Relaxed crystal structures

RbYbI3 (Pnma), relaxed in r2SCAN+rVV10:
{"group": "Pnma", "cell": {"a": 10.352, "b": 4.579, "c": 16.993}, "sites": [["Rb", "4c", 0.0688, 0.25, 0.1756], ["Yb", "4c", 0.3359, 0.25, 0.9441], ["I", "4c", 0.2075, 0.25, 0.7836], ["I", "4c", 0.3368, 0.25, 0.5096], ["I", "4c", 0.4748, 0.25, 0.1079]]}

LuHfO2N (Pnma), relaxed in r2SCAN+rVV10:
{"group": "Pnma", "cell": {"a": 5.757, "b": 3.209, "c": 12.302}, "sites": [["Lu", "4c", 0.1566, 0.25, 0.2016], ["Hf", "4c", 0.7764, 0.25, 0.5473], ["N", "4c", 0.0213, 0.25, 0.3995], ["O", "4c", 0.8818, 0.25, 0.9378], ["O", "4c", 0.1493, 0.25, 0.784]]}

Lu2O3 (Pnma), relaxed in r2SCAN+rVV10:
{"group": "Pnma", "cell": {"a": 5.839, "b": 3.219, "c": 12.546}, "sites": [["Lu", "4c", 0.1747, 0.25, 0.1989], ["Lu", "4c", 0.7603, 0.25, 0.5497], ["O", "4c", 0.022, 0.25, 0.392], ["O", "4c", 0.8632, 0.25, 0.9363], ["O", "4c", 0.1325, 0.25, 0.7808]]}

LuBiO3 (Pnma), relaxed in r2SCAN+rVV10:
{"group": "Pnma", "cell": {"a": 5.996, "b": 3.401, "c": 13.206}, "sites": [["Bi", "4c", 0.2185, 0.25, 0.1883], ["Lu", "4c", 0.7521, 0.25, 0.5522], ["O", "4c", 0.02, 0.25, 0.4045], ["O", "4c", 0.8621, 0.25, 0.9505], ["O", "4c", 0.1461, 0.25, 0.7849]]}

Pb2OF2 (Pnma), relaxed in r2SCAN+rVV10:
{"group": "Pnma", "cell": {"a": 6.685, "b": 3.847, "c": 13.919}, "sites": [["Pb", "4c", 0.1206, 0.25, 0.1267], ["Pb", "4c", 0.8976, 0.25, 0.6006], ["O", "4c", -0.0752, 0.25, 0.4332], ["F", "4c", 0.8691, 0.25, 0.9804], ["F", "4c", 0.1933, 0.25, 0.705]]}

Sr2OF2 (Pnma), relaxed in r2SCAN+rVV10:
{"group": "Pnma", "cell": {"a": 6.265, "b": 3.732, "c": 13.366}, "sites": [["Sr", "4c", 0.1714, 0.25, 0.2001], ["Sr", "4c", 0.7923, 0.25, 0.5496], ["O", "4c", 0.0201, 0.25, 0.3825], ["F", "4c", 0.8779, 0.25, 0.9374], ["F", "4c", 0.1296, 0.25, 0.7811]]}

TlBiOF2 (Pnma), relaxed in r2SCAN+rVV10:
{"group": "Pnma", "cell": {"a": 6.394, "b": 3.619, "c": 15.41}, "sites": [["Tl", "4c", 0.1634, 0.25, 0.1928], ["Bi", "4c", 0.7891, 0.25, 0.5443], ["O", "4c", 0.0092, 0.25, 0.429], ["F", "4c", 0.8584, 0.25, 0.9511], ["F", "4c", 0.2071, 0.25, 0.8045]]}

PbLuO2F (Pnma), relaxed in r2SCAN+rVV10:
{"group": "Pnma", "cell": {"a": 18.107, "b": 3.545, "c": 5.517}, "sites": [["Pb", "4c", 0.1791, 0.25, 0.9257], ["Lu", "4c", 0.9556, 0.25, 0.7717], ["O", "4c", 0.0554, 0.25, -0.0031], ["O", "4c", 0.8349, 0.25, 0.8246], ["F", "4c", 0.0518, 0.25, 0.4925]]}

PbHfO3 (Pnma), relaxed in r2SCAN+rVV10:
{"group": "Pnma", "cell": {"a": 20.824, "b": 3.412, "c": 4.042}, "sites": [["Pb", "4c", 0.0701, 0.25, 0.2542], ["Hf", "4c", 0.3134, 0.25, 0.2601], ["O", "4c", 0.3585, 0.25, 0.7656], ["O", "4c", 0.1205, 0.25, 0.7494], ["O", "4c", 0.235, 0.25, 0.9486]]}
